Relaxed structures from a DFT study of the etch step (*O)SiF3 + COF2(g) → *OCOF + SiF4(g) (COF2 breaking the last Si-O back bond; once the site has reacted with 1 HF) on α-quartz SiO2(0001) with 9.7 F per nm²

They can include metastable forms, forms that only their symmetry keeps from distorting, and reference structures, such as a clean host or a free molecule. Many lattices were held, and may come from another functional. Learned potentials proposed many of the starting structures, and made any amorphous part.

A slab (14 F, 14 H, 70 O and 35 Si atoms), relaxed in r2SCAN+rVV10 with the first 56 atoms held:
133
Lattice="12.8783 0 0 -6.4392 11.153 0 0 0 22.5" pbc="T T F"
O 4.898 0.035 6
H 0.004 0.703 6.009
O 0.299 1.628 6
H 8.283 2.296 6.009
O 8.578 3.221 6
H 3.683 3.89 6.009
O 3.978 4.815 6
H -0.916 5.483 6.009
O -0.621 6.408 6
H 7.363 7.076 6.009
O 7.658 8.001 6
H 2.764 8.669 6.009
O 3.058 9.595 6
H -1.836 10.263 6.009
H 6.634 0.006 6.192
H 2.035 1.599 6.192
H 10.314 3.192 6.192
H 5.714 4.786 6.192
H 1.115 6.379 6.192
H -3.484 7.972 6.192
H 4.794 9.565 6.192
O 7.541 0.274 6.441
O 2.942 1.867 6.441
O -1.658 3.46 6.441
O 6.621 5.053 6.441
O 2.022 6.647 6.441
O -2.578 8.24 6.441
O 5.701 9.833 6.441
Si 4.106 0.968 7.098
Si -0.493 2.562 7.098
Si 7.786 4.155 7.098
Si 3.187 5.748 7.098
Si -1.413 7.341 7.098
Si 6.866 8.935 7.098
Si 2.267 10.528 7.098
O 9.677 0.513 7.697
O 5.077 2.107 7.697
O 0.478 3.7 7.697
O 8.757 5.293 7.697
O 4.157 6.887 7.697
O -0.442 8.48 7.697
O -5.042 10.073 7.697
O -0.869 1.538 8.291
O 7.41 3.131 8.291
O 2.81 4.724 8.291
O -1.789 6.317 8.291
O 6.49 7.911 8.291
O 1.891 9.504 8.291
O -2.709 11.097 8.291
Si 10.744 0.739 8.89
Si 6.144 2.333 8.89
Si 1.545 3.926 8.89
Si -3.054 5.519 8.89
Si 5.225 7.113 8.89
Si 0.625 8.706 8.89
Si -3.974 10.299 8.89
O 6.642 0.92 9.489
O 2.042 2.514 9.488
O 10.32 4.106 9.488
O 5.722 5.7 9.488
O 1.122 7.294 9.488
O -3.477 8.887 9.488
O 4.802 10.48 9.487
O 10.046 1.574 10.087
O 5.446 3.167 10.087
O 0.847 4.761 10.087
O 9.126 6.354 10.087
O 4.527 7.948 10.087
O -0.073 9.541 10.087
O -4.672 11.134 10.087
Si 1.715 1.477 10.686
Si 9.994 3.071 10.686
Si 5.395 4.664 10.686
Si 0.796 6.258 10.686
Si -3.803 7.85 10.686
Si 4.475 9.445 10.685
Si -0.124 11.037 10.686
O 4.848 0.149 11.3
O 0.248 1.742 11.3
O 8.528 3.335 11.302
O 3.929 4.93 11.3
O -0.671 6.524 11.301
O 7.608 8.115 11.301
O 3.008 9.71 11.3
O 7.403 0.078 11.866
O 2.804 1.672 11.864
O -1.795 3.265 11.865
O 6.485 4.858 11.865
O 1.885 6.453 11.865
O -2.715 8.045 11.866
O 5.565 9.639 11.864
Si 4.113 0.968 12.486
Si -0.486 2.56 12.487
Si 7.793 4.154 12.488
Si 3.194 5.748 12.487
Si -1.406 7.341 12.489
Si 6.873 8.935 12.487
Si 2.273 10.527 12.488
O 9.688 0.508 13.093
O 5.089 2.102 13.092
O 0.49 3.695 13.092
O 8.77 5.288 13.093
O 4.169 6.883 13.093
O -0.432 8.477 13.094
O -5.03 10.069 13.092
O -0.866 1.551 13.687
O 7.413 3.146 13.689
O 2.814 4.739 13.687
O -1.785 6.332 13.689
O 6.493 7.927 13.688
O 1.894 9.516 13.687
O -2.706 11.113 13.688
Si 10.811 0.651 14.24
Si 6.211 2.245 14.24
Si 1.612 3.838 14.24
Si -2.987 5.431 14.241
Si 5.291 7.026 14.24
Si 0.691 8.618 14.241
Si -3.908 10.211 14.24
F 6.78 0.829 14.63
F 2.181 2.423 14.631
F 10.46 4.016 14.632
F 5.86 5.61 14.631
F 1.258 7.202 14.631
F -3.338 8.795 14.629
F 4.94 10.388 14.63
F 10.185 1.272 15.531
F 5.584 2.865 15.53
F 0.984 4.461 15.529
F 9.264 6.052 15.532
F 4.665 7.647 15.531
F 0.067 9.24 15.533
F -4.534 10.831 15.531

A slab (15 F, 15 H, 70 O and 35 Si atoms), relaxed in r2SCAN+rVV10 with the first 56 atoms held:
135
Lattice="12.8783 0 0 -6.4392 11.153 0 0 0 22.5" pbc="T T F"
O 4.898 0.035 6
H 0.004 0.703 6.009
O 0.299 1.628 6
H 8.283 2.296 6.009
O 8.578 3.221 6
H 3.683 3.89 6.009
O 3.978 4.815 6
H -0.916 5.483 6.009
O -0.621 6.408 6
H 7.363 7.076 6.009
O 7.658 8.001 6
H 2.764 8.669 6.009
O 3.058 9.595 6
H -1.836 10.263 6.009
H 6.634 0.006 6.192
H 2.035 1.599 6.192
H 10.314 3.192 6.192
H 5.714 4.786 6.192
H 1.115 6.379 6.192
H -3.484 7.972 6.192
H 4.794 9.565 6.192
O 7.541 0.274 6.441
O 2.942 1.867 6.441
O -1.658 3.46 6.441
O 6.621 5.053 6.441
O 2.022 6.647 6.441
O -2.578 8.24 6.441
O 5.701 9.833 6.441
Si 4.106 0.968 7.098
Si -0.493 2.562 7.098
Si 7.786 4.155 7.098
Si 3.187 5.748 7.098
Si -1.413 7.341 7.098
Si 6.866 8.935 7.098
Si 2.267 10.528 7.098
O 9.677 0.513 7.697
O 5.077 2.107 7.697
O 0.478 3.7 7.697
O 8.757 5.293 7.697
O 4.157 6.887 7.697
O -0.442 8.48 7.697
O -5.042 10.073 7.697
O -0.869 1.538 8.291
O 7.41 3.131 8.291
O 2.81 4.724 8.291
O -1.789 6.317 8.291
O 6.49 7.911 8.291
O 1.891 9.504 8.291
O -2.709 11.097 8.291
Si 10.744 0.739 8.89
Si 6.144 2.333 8.89
Si 1.545 3.926 8.89
Si -3.054 5.519 8.89
Si 5.225 7.113 8.89
Si 0.625 8.706 8.89
Si -3.974 10.299 8.89
O 6.634 0.919 9.492
O 2.051 2.524 9.512
O 10.323 4.111 9.495
O 5.729 5.705 9.49
O 1.127 7.296 9.49
O -3.464 8.893 9.491
O 4.794 10.474 9.482
O 10.051 1.576 10.089
O 5.45 3.172 10.085
O 0.846 4.765 10.085
O 9.123 6.367 10.083
O 4.49 7.936 10.068
O -0.078 9.539 10.086
O -4.678 11.142 10.075
Si 1.721 1.472 10.7
Si 9.997 3.072 10.69
Si 5.403 4.667 10.686
Si 0.805 6.259 10.687
Si -3.798 7.864 10.693
Si 4.427 9.431 10.663
Si -0.143 11.035 10.685
O 2.947 9.715 11.242
O 4.827 0.14 11.299
O 0.249 1.749 11.302
O 8.531 3.334 11.304
O 3.937 4.928 11.304
O -0.66 6.521 11.307
O 7.618 8.17 11.303
O 7.373 0.083 11.877
O 2.793 1.646 11.902
O -1.796 3.268 11.875
O 6.496 4.87 11.861
O 1.897 6.453 11.865
O -2.709 8.038 11.875
O 5.473 9.588 11.873
Si 4.135 0.983 12.494
Si -0.482 2.566 12.487
Si 7.806 4.173 12.484
Si 3.208 5.751 12.489
Si -1.395 7.346 12.488
Si 6.847 8.981 12.471
Si 2.258 10.528 12.458
O 9.695 0.502 13.045
O 5.122 2.16 13.015
O -5.101 10.196 12.983
O 0.493 3.692 13.107
O 8.794 5.306 13.072
O 4.188 6.882 13.092
O -0.409 8.479 13.087
O -0.864 1.546 13.685
O 7.431 3.182 13.702
O 2.822 4.741 13.688
O -1.766 6.344 13.699
O 6.503 7.974 13.69
O 1.919 9.518 13.671
O 3.879 0.02 13.755
H -5.422 10.684 13.751
Si 10.786 0.664 14.215
Si 6.204 2.286 14.205
Si 1.618 3.851 14.249
Si -2.985 5.458 14.239
Si 5.313 7.055 14.234
Si 0.722 8.612 14.224
F 6.753 0.865 14.612
F 5.9 5.648 14.632
F 1.291 7.199 14.62
F 4.933 10.416 14.642
F 2.186 2.438 14.662
F 10.446 4.045 14.662
F -2.89 8.929 14.989
Si -2.986 10.489 15.123
F 10.129 1.299 15.483
F 5.529 2.898 15.477
F 0.991 4.482 15.535
F 9.246 6.109 15.505
F 4.67 7.667 15.523
F 0.101 9.238 15.517
F -4.464 10.852 15.529
F -2.067 10.97 16.29

A slab (15 F, 15 H, 70 O and 35 Si atoms), relaxed in r2SCAN+rVV10 with the first 56 atoms held:
135
Lattice="12.8783 0 0 -6.4392 11.153 0 0 0 22.5" pbc="T T F"
O 4.898 0.035 6
H 0.004 0.703 6.009
O 0.299 1.628 6
H 8.283 2.296 6.009
O 8.578 3.221 6
H 3.683 3.89 6.009
O 3.978 4.815 6
H -0.916 5.483 6.009
O -0.621 6.408 6
H 7.363 7.076 6.009
O 7.658 8.001 6
H 2.764 8.669 6.009
O 3.058 9.595 6
H -1.836 10.263 6.009
H 6.634 0.006 6.192
H 2.035 1.599 6.192
H 10.314 3.192 6.192
H 5.714 4.786 6.192
H 1.115 6.379 6.192
H -3.484 7.972 6.192
H 4.794 9.565 6.192
O 7.541 0.274 6.441
O 2.942 1.867 6.441
O -1.658 3.46 6.441
O 6.621 5.053 6.441
O 2.022 6.647 6.441
O -2.578 8.24 6.441
O 5.701 9.833 6.441
Si 4.106 0.968 7.098
Si -0.493 2.562 7.098
Si 7.786 4.155 7.098
Si 3.187 5.748 7.098
Si -1.413 7.341 7.098
Si 6.866 8.935 7.098
Si 2.267 10.528 7.098
O 9.677 0.513 7.697
O 5.077 2.107 7.697
O 0.478 3.7 7.697
O 8.757 5.293 7.697
O 4.157 6.887 7.697
O -0.442 8.48 7.697
O -5.042 10.073 7.697
O -0.869 1.538 8.291
O 7.41 3.131 8.291
O 2.81 4.724 8.291
O -1.789 6.317 8.291
O 6.49 7.911 8.291
O 1.891 9.504 8.291
O -2.709 11.097 8.291
Si 10.744 0.739 8.89
Si 6.144 2.333 8.89
Si 1.545 3.926 8.89
Si -3.054 5.519 8.89
Si 5.225 7.113 8.89
Si 0.625 8.706 8.89
Si -3.974 10.299 8.89
O 6.632 0.92 9.494
O 2.047 2.526 9.515
O 10.332 4.109 9.485
O 5.726 5.7 9.484
O 1.126 7.298 9.49
O -3.478 8.889 9.496
O 4.797 10.473 9.477
O 10.057 1.577 10.091
O 5.445 3.167 10.088
O 0.84 4.77 10.082
O 9.13 6.353 10.09
O 4.496 7.937 10.07
O -0.081 9.542 10.086
O -4.666 11.145 10.079
Si 1.72 1.476 10.706
Si 10.01 3.076 10.687
Si 5.395 4.667 10.681
Si 0.796 6.263 10.687
Si -3.824 7.849 10.688
Si 4.434 9.434 10.663
Si -0.133 11.036 10.691
O 2.953 9.715 11.238
O 4.845 0.147 11.325
O 0.252 1.745 11.314
O 8.538 3.347 11.287
O 3.929 4.934 11.297
O -0.671 6.548 11.3
O 7.578 8.104 11.278
O 7.385 0.083 11.877
O 2.813 1.659 11.891
O -1.785 3.276 11.872
O 6.485 4.859 11.858
O 1.886 6.457 11.867
O -2.746 8.051 11.886
O 5.48 9.599 11.872
Si 6.847 8.966 12.449
Si 4.125 0.971 12.515
Si -0.482 2.56 12.502
Si 7.804 4.169 12.47
Si 3.204 5.762 12.485
Si -1.416 7.359 12.485
Si 2.267 10.521 12.46
O -5.148 10.217 12.928
H -4.191 10.132 13.012
O 9.696 0.492 13.057
O 5.092 2.095 13.15
O 0.507 3.682 13.114
O 8.775 5.309 13.068
O 4.188 6.892 13.082
O -0.447 8.5 13.098
O -0.891 1.569 13.705
O 7.438 3.157 13.671
O 2.825 4.756 13.689
O -1.788 6.352 13.69
O 6.513 7.964 13.675
O 1.913 9.491 13.652
O -2.704 11.064 13.686
Si 10.787 0.654 14.233
Si 1.638 3.84 14.248
Si -3.018 5.489 14.243
Si 5.319 7.053 14.223
Si 0.703 8.617 14.222
Si 6.257 2.256 14.257
F 6.846 0.841 14.624
F 2.245 2.438 14.64
F 5.896 5.638 14.613
F 1.238 7.192 14.62
F 10.397 4.09 14.72
F 4.909 10.402 14.658
Si -2.935 10.65 15.225
F -2.759 9.093 15.29
F 10.114 1.291 15.494
F 1.017 4.448 15.548
F 9.199 6.198 15.471
F 4.68 7.656 15.518
F 0.112 9.27 15.517
F 5.665 2.886 15.558
F -4.373 10.99 15.721
F 4.539 0.217 16.145

A slab (15 F, 15 H, 70 O and 35 Si atoms), relaxed in r2SCAN+rVV10 with the first 56 atoms held:
135
Lattice="12.8783 0 0 -6.4392 11.153 0 0 0 25" pbc="T T F"
O 4.898 0.035 6
H 0.004 0.703 6.009
O 0.299 1.628 6
H 8.283 2.296 6.009
O 8.578 3.221 6
H 3.683 3.89 6.009
O 3.978 4.815 6
H -0.916 5.483 6.009
O -0.621 6.408 6
H 7.363 7.076 6.009
O 7.658 8.001 6
H 2.764 8.669 6.009
O 3.058 9.595 6
H -1.836 10.263 6.009
H 6.634 0.006 6.192
H 2.035 1.599 6.192
H 10.314 3.192 6.192
H 5.714 4.786 6.192
H 1.115 6.379 6.192
H -3.484 7.972 6.192
H 4.794 9.565 6.192
O 7.541 0.274 6.441
O 2.942 1.867 6.441
O -1.658 3.46 6.441
O 6.621 5.053 6.441
O 2.022 6.647 6.441
O -2.578 8.24 6.441
O 5.701 9.833 6.441
Si 4.106 0.968 7.098
Si -0.493 2.562 7.098
Si 7.786 4.155 7.098
Si 3.187 5.748 7.098
Si -1.413 7.341 7.098
Si 6.866 8.935 7.098
Si 2.267 10.528 7.098
O 9.677 0.513 7.697
O 5.077 2.107 7.697
O 0.478 3.7 7.697
O 8.757 5.293 7.697
O 4.157 6.887 7.697
O -0.442 8.48 7.697
O -5.042 10.073 7.697
O -0.869 1.538 8.291
O 7.41 3.131 8.291
O 2.81 4.724 8.291
O -1.789 6.317 8.291
O 6.49 7.911 8.291
O 1.891 9.504 8.291
O -2.709 11.097 8.291
Si 10.744 0.739 8.89
Si 6.144 2.333 8.89
Si 1.545 3.926 8.89
Si -3.054 5.519 8.89
Si 5.225 7.113 8.89
Si 0.625 8.706 8.89
Si -3.974 10.299 8.89
O 6.635 0.919 9.492
O 2.05 2.524 9.512
O 10.323 4.11 9.494
O 5.729 5.704 9.49
O 1.126 7.296 9.49
O -3.464 8.893 9.49
O 4.795 10.475 9.482
O 10.051 1.576 10.09
O 5.45 3.172 10.084
O 0.847 4.764 10.085
O 9.122 6.367 10.082
O 4.489 7.936 10.068
O -0.078 9.54 10.085
O -4.678 11.142 10.075
Si 1.721 1.472 10.7
Si 9.996 3.072 10.689
Si 5.402 4.667 10.685
Si 0.803 6.259 10.687
Si -3.8 7.865 10.693
Si 4.428 9.431 10.662
Si -0.142 11.035 10.685
O 2.949 9.716 11.24
O 4.828 0.141 11.297
O 0.249 1.75 11.302
O 8.528 3.333 11.302
O 3.935 4.929 11.301
O -0.663 6.519 11.304
O 7.616 8.17 11.301
O 7.373 0.082 11.879
O 2.793 1.646 11.901
O -1.797 3.269 11.874
O 6.493 4.871 11.861
O 1.894 6.452 11.866
O -2.711 8.038 11.874
O 5.473 9.59 11.873
Si 4.136 0.983 12.492
Si -0.484 2.567 12.486
Si 7.805 4.173 12.481
Si 3.206 5.751 12.487
Si -1.397 7.344 12.486
Si 6.847 8.983 12.469
Si 2.259 10.527 12.457
O 9.694 0.501 13.049
O 5.123 2.159 13.015
O -5.099 10.198 12.978
O 0.493 3.693 13.105
O 8.792 5.306 13.067
O 4.187 6.882 13.089
O -0.407 8.475 13.082
O -0.865 1.547 13.684
O 7.431 3.182 13.7
O 2.823 4.74 13.687
O -1.767 6.342 13.697
O 6.503 7.975 13.688
O 1.921 9.514 13.668
O 3.88 0.016 13.75
H -5.412 10.68 13.754
Si 10.786 0.665 14.218
Si 6.204 2.288 14.206
Si 1.619 3.849 14.246
Si -2.987 5.458 14.235
Si 5.312 7.057 14.231
Si 0.721 8.611 14.221
F 6.753 0.869 14.617
F 5.9 5.652 14.634
F 1.287 7.2 14.626
F 4.936 10.419 14.644
F 2.187 2.435 14.655
F 10.444 4.045 14.657
F -2.864 8.927 14.99
Si -2.976 10.486 15.12
F 10.13 1.299 15.486
F 5.528 2.903 15.476
F 0.993 4.477 15.533
F 9.242 6.108 15.5
F 4.663 7.673 15.515
F 0.096 9.249 15.507
F -4.459 10.834 15.524
F -2.063 10.982 16.285

A slab (1 C, 17 F, 15 H, 71 O and 35 Si atoms), relaxed in r2SCAN+rVV10 with the first 56 atoms held:
139
Lattice="12.8783 0 0 -6.4392 11.153 0 0 0 25" pbc="T T F"
O 4.898 0.035 6
H 0.004 0.703 6.009
O 0.299 1.628 6
H 8.283 2.296 6.009
O 8.578 3.221 6
H 3.683 3.89 6.009
O 3.978 4.815 6
H -0.916 5.483 6.009
O -0.621 6.408 6
H 7.363 7.076 6.009
O 7.658 8.001 6
H 2.764 8.669 6.009
O 3.058 9.595 6
H -1.836 10.263 6.009
H 6.634 0.006 6.192
H 2.035 1.599 6.192
H 10.314 3.192 6.192
H 5.714 4.786 6.192
H 1.115 6.379 6.192
H -3.484 7.972 6.192
H 4.794 9.565 6.192
O 7.541 0.274 6.441
O 2.942 1.867 6.441
O -1.658 3.46 6.441
O 6.621 5.053 6.441
O 2.022 6.647 6.441
O -2.578 8.24 6.441
O 5.701 9.833 6.441
Si 4.106 0.968 7.098
Si -0.493 2.562 7.098
Si 7.786 4.155 7.098
Si 3.187 5.748 7.098
Si -1.413 7.341 7.098
Si 6.866 8.935 7.098
Si 2.267 10.528 7.098
O 9.677 0.513 7.697
O 5.077 2.107 7.697
O 0.478 3.7 7.697
O 8.757 5.293 7.697
O 4.157 6.887 7.697
O -0.442 8.48 7.697
O -5.042 10.073 7.697
O -0.869 1.538 8.291
O 7.41 3.131 8.291
O 2.81 4.724 8.291
O -1.789 6.317 8.291
O 6.49 7.911 8.291
O 1.891 9.504 8.291
O -2.709 11.097 8.291
Si 10.744 0.739 8.89
Si 6.144 2.333 8.89
Si 1.545 3.926 8.89
Si -3.054 5.519 8.89
Si 5.225 7.113 8.89
Si 0.625 8.706 8.89
Si -3.974 10.299 8.89
O 6.637 0.92 9.492
O 2.048 2.523 9.513
O 10.326 4.11 9.491
O 5.729 5.704 9.49
O 1.126 7.297 9.491
O -3.465 8.893 9.491
O 4.797 10.475 9.482
O 10.049 1.576 10.088
O 5.45 3.171 10.086
O 0.847 4.765 10.085
O 9.123 6.366 10.084
O 4.491 7.936 10.068
O -0.078 9.54 10.086
O -4.678 11.141 10.076
Si 1.72 1.472 10.701
Si 9.997 3.072 10.685
Si 5.4 4.667 10.685
Si 0.803 6.259 10.688
Si -3.801 7.864 10.694
Si 4.431 9.431 10.663
Si -0.139 11.035 10.685
O 2.951 9.716 11.239
O 4.833 0.145 11.299
O 0.249 1.748 11.306
O 8.528 3.34 11.293
O 3.934 4.928 11.3
O -0.662 6.522 11.307
O 7.615 8.167 11.303
O 7.377 0.082 11.878
O 2.797 1.647 11.899
O -1.801 3.268 11.874
O 6.49 4.87 11.863
O 1.895 6.455 11.867
O -2.712 8.039 11.876
O 5.476 9.588 11.874
Si 4.135 0.982 12.495
Si -0.486 2.568 12.488
Si 7.807 4.176 12.475
Si 3.204 5.748 12.488
Si -1.396 7.347 12.488
Si 6.848 8.979 12.474
Si 2.262 10.525 12.457
O 9.696 0.499 13.049
O 5.119 2.159 13.027
O -5.097 10.188 12.989
O 0.487 3.699 13.102
O 8.792 5.31 13.065
O 4.187 6.876 13.093
O -0.41 8.478 13.087
O 3.881 0.007 13.747
O -0.871 1.555 13.69
O 7.44 3.178 13.691
O 2.818 4.736 13.684
O -1.769 6.347 13.7
O 6.501 7.969 13.691
O 1.923 9.51 13.666
H -5.376 10.638 13.797
Si 10.786 0.665 14.22
Si 6.22 2.28 14.197
Si 1.618 3.838 14.242
Si -2.993 5.468 14.237
Si 5.311 7.05 14.235
Si 0.719 8.616 14.226
F 6.767 0.861 14.608
F 2.187 2.417 14.618
F 5.902 5.644 14.636
F 1.278 7.205 14.64
F 4.938 10.42 14.647
F 10.431 4.058 14.677
F -2.791 8.987 15.111
Si -2.945 10.547 15.16
F 10.122 1.295 15.487
F 5.566 2.899 15.483
F 0.989 4.455 15.533
F 9.228 6.133 15.491
F 4.663 7.661 15.523
F 0.102 9.266 15.51
F -4.442 10.862 15.54
F -2.039 11.135 16.287
F 3.761 4.879 16.605
O 3.164 2.905 17.431
C 3.878 3.835 17.409
F 4.924 4.04 18.176

A slab (1 C, 17 F, 15 H, 71 O and 35 Si atoms), relaxed in r2SCAN+rVV10 with the first 56 atoms held:
139
Lattice="12.8783 0 0 -6.4392 11.153 0 0 0 25" pbc="T T F"
O 4.898 0.035 6
H 0.004 0.703 6.009
O 0.299 1.628 6
H 8.283 2.296 6.009
O 8.578 3.221 6
H 3.683 3.89 6.009
O 3.978 4.815 6
H -0.916 5.483 6.009
O -0.621 6.408 6
H 7.363 7.076 6.009
O 7.658 8.001 6
H 2.764 8.669 6.009
O 3.058 9.595 6
H -1.836 10.263 6.009
H 6.634 0.006 6.192
H 2.035 1.599 6.192
H 10.314 3.192 6.192
H 5.714 4.786 6.192
H 1.115 6.379 6.192
H -3.484 7.972 6.192
H 4.794 9.565 6.192
O 7.541 0.274 6.441
O 2.942 1.867 6.441
O -1.658 3.46 6.441
O 6.621 5.053 6.441
O 2.022 6.647 6.441
O -2.578 8.24 6.441
O 5.701 9.833 6.441
Si 4.106 0.968 7.098
Si -0.493 2.562 7.098
Si 7.786 4.155 7.098
Si 3.187 5.748 7.098
Si -1.413 7.341 7.098
Si 6.866 8.935 7.098
Si 2.267 10.528 7.098
O 9.677 0.513 7.697
O 5.077 2.107 7.697
O 0.478 3.7 7.697
O 8.757 5.293 7.697
O 4.157 6.887 7.697
O -0.442 8.48 7.697
O -5.042 10.073 7.697
O -0.869 1.538 8.291
O 7.41 3.131 8.291
O 2.81 4.724 8.291
O -1.789 6.317 8.291
O 6.49 7.911 8.291
O 1.891 9.504 8.291
O -2.709 11.097 8.291
Si 10.744 0.739 8.89
Si 6.144 2.333 8.89
Si 1.545 3.926 8.89
Si -3.054 5.519 8.89
Si 5.225 7.113 8.89
Si 0.625 8.706 8.89
Si -3.974 10.299 8.89
O 6.624 0.92 9.505
O 2.062 2.529 9.511
O 10.335 4.102 9.462
O 5.734 5.707 9.495
O 1.11 7.294 9.495
O -3.456 8.901 9.509
O 4.801 10.471 9.464
O 10.036 1.567 10.083
O 5.46 3.169 10.091
O 0.832 4.762 10.079
O 9.141 6.369 10.095
O 4.483 7.933 10.062
O -0.082 9.544 10.088
O -4.673 11.15 10.073
Si 4.421 9.432 10.643
Si 1.729 1.479 10.699
Si 9.988 3.072 10.655
Si 5.407 4.665 10.687
Si 0.801 6.253 10.692
Si -3.775 7.868 10.716
Si -0.145 11.035 10.702
O 8.519 3.368 11.24
O 2.939 9.727 11.205
O 4.838 0.157 11.348
O 0.256 1.763 11.293
O 3.935 4.9 11.291
O 7.64 8.179 11.323
O -0.641 6.518 11.359
O -1.815 3.26 11.843
O 1.919 6.438 11.842
O 7.37 0.071 11.897
O 2.801 1.662 11.903
O 6.487 4.867 11.877
O -2.679 8.027 11.897
O 5.461 9.595 11.852
Si 2.263 10.509 12.448
Si 4.121 0.992 12.532
Si -0.501 2.575 12.465
Si 7.807 4.154 12.46
Si 3.205 5.713 12.482
Si -1.389 7.32 12.55
Si 6.834 9 12.462
O 9.695 0.482 13.046
O -5.133 10.227 12.965
O 0.437 3.736 13.079
O 8.788 5.263 13.104
O 4.188 6.834 13.088
O 5.072 2.141 13.153
O -0.409 8.421 13.224
O 7.468 3.09 13.62
O 1.956 9.463 13.634
O -0.861 1.536 13.655
O 2.812 4.676 13.659
O -1.784 6.296 13.738
O 6.465 7.991 13.669
H -5.449 10.796 13.675
O -2.677 11.08 13.716
Si 10.793 0.659 14.205
Si 1.564 3.851 14.223
Si -2.946 5.319 14.237
Si 5.297 7.061 14.232
Si 0.839 8.494 14.243
Si 6.24 2.292 14.26
F 10.542 3.888 14.494
F 1.447 7.056 14.464
F 2.035 2.403 14.63
F 4.955 10.421 14.642
F 6.758 0.869 14.698
F 5.929 5.686 14.669
F -3.765 8.196 14.744
C -2.694 11.03 15.054
F 10.139 1.295 15.475
F 5.733 3.054 15.525
F 0.964 4.508 15.509
F 4.614 7.682 15.496
F -1.76 10.125 15.463
F 4.087 1.05 15.619
F 9.338 5.753 15.62
O -3.907 10.653 15.561
F 0.441 8.983 15.671
Si -4.175 9.095 15.963
F 7.174 8.986 16.249
F -3.393 8.639 17.23

A slab (1 C, 17 F, 15 H, 71 O and 35 Si atoms), relaxed in r2SCAN+rVV10 with the first 56 atoms held:
139
Lattice="12.8783 0 0 -6.4392 11.153 0 0 0 25" pbc="T T F"
O 4.898 0.035 6
H 0.004 0.703 6.009
O 0.299 1.628 6
H 8.283 2.296 6.009
O 8.578 3.221 6
H 3.683 3.89 6.009
O 3.978 4.815 6
H -0.916 5.483 6.009
O -0.621 6.408 6
H 7.363 7.076 6.009
O 7.658 8.001 6
H 2.764 8.669 6.009
O 3.058 9.595 6
H -1.836 10.263 6.009
H 6.634 0.006 6.192
H 2.035 1.599 6.192
H 10.314 3.192 6.192
H 5.714 4.786 6.192
H 1.115 6.379 6.192
H -3.484 7.972 6.192
H 4.794 9.565 6.192
O 7.541 0.274 6.441
O 2.942 1.867 6.441
O -1.658 3.46 6.441
O 6.621 5.053 6.441
O 2.022 6.647 6.441
O -2.578 8.24 6.441
O 5.701 9.833 6.441
Si 4.106 0.968 7.098
Si -0.493 2.562 7.098
Si 7.786 4.155 7.098
Si 3.187 5.748 7.098
Si -1.413 7.341 7.098
Si 6.866 8.935 7.098
Si 2.267 10.528 7.098
O 9.677 0.513 7.697
O 5.077 2.107 7.697
O 0.478 3.7 7.697
O 8.757 5.293 7.697
O 4.157 6.887 7.697
O -0.442 8.48 7.697
O -5.042 10.073 7.697
O -0.869 1.538 8.291
O 7.41 3.131 8.291
O 2.81 4.724 8.291
O -1.789 6.317 8.291
O 6.49 7.911 8.291
O 1.891 9.504 8.291
O -2.709 11.097 8.291
Si 10.744 0.739 8.89
Si 6.144 2.333 8.89
Si 1.545 3.926 8.89
Si -3.054 5.519 8.89
Si 5.225 7.113 8.89
Si 0.625 8.706 8.89
Si -3.974 10.299 8.89
O 6.629 0.919 9.495
O 2.05 2.526 9.516
O 10.337 4.109 9.481
O 5.726 5.699 9.481
O 1.122 7.298 9.495
O -3.467 8.892 9.491
O 4.789 10.469 9.47
O 10.059 1.574 10.091
O 5.45 3.168 10.091
O 0.851 4.77 10.087
O 9.122 6.359 10.083
O 4.485 7.931 10.066
O -0.078 9.543 10.088
O -4.668 11.146 10.078
Si 1.723 1.474 10.705
Si 10.014 3.074 10.679
Si 5.404 4.67 10.683
Si 0.81 6.263 10.697
Si -3.82 7.859 10.688
Si 4.431 9.429 10.657
Si -0.123 11.035 10.693
O 2.951 9.709 11.239
O 4.856 0.144 11.34
O 0.258 1.751 11.314
O 8.538 3.336 11.272
O 3.946 4.933 11.316
O -0.652 6.528 11.33
O 7.583 8.142 11.267
O 7.395 0.092 11.877
O 2.815 1.666 11.896
O -1.783 3.277 11.865
O 6.505 4.871 11.85
O 1.911 6.466 11.866
O -2.731 8.03 11.874
O 5.48 9.595 11.856
Si 4.146 1.005 12.495
Si -0.479 2.567 12.497
Si 7.82 4.17 12.454
Si 3.222 5.772 12.496
Si -1.407 7.362 12.492
Si 6.86 8.996 12.452
Si 2.274 10.523 12.46
O -5.107 10.22 12.92
O 8.818 5.293 13.042
O 9.711 0.491 13.05
O 5.094 2.147 13.126
O 0.504 3.696 13.106
O 4.209 6.895 13.099
O -0.444 8.511 13.095
O -0.875 1.571 13.701
O 7.454 3.169 13.664
O 2.825 4.768 13.697
O -1.781 6.377 13.721
O 6.532 7.989 13.678
O 1.91 9.51 13.663
O -2.61 11.088 13.715
H -4.904 10.327 13.873
Si 10.801 0.654 14.225
Si 6.25 2.299 14.249
Si 1.632 3.855 14.242
Si -2.969 5.429 14.215
Si 5.348 7.073 14.234
Si 0.689 8.647 14.233
F 6.811 0.883 14.643
F 2.233 2.444 14.627
F 10.495 4.026 14.618
F 5.939 5.662 14.616
F 1.221 7.225 14.65
F 4.938 10.406 14.65
C 3.36 0.01 14.937
O -4.128 10.741 15.323
F 10.127 1.283 15.49
F 5.654 2.966 15.53
F 1.008 4.447 15.547
F 9.222 6.014 15.499
F 4.705 7.671 15.528
F 0.087 9.319 15.511
F 4.225 0.569 15.768
F -2.619 8.51 16.097
F 7.753 8.223 16.57
Si -3.714 8.395 17.217
F -3.39 7.166 18.122
F -3.68 9.683 18.097
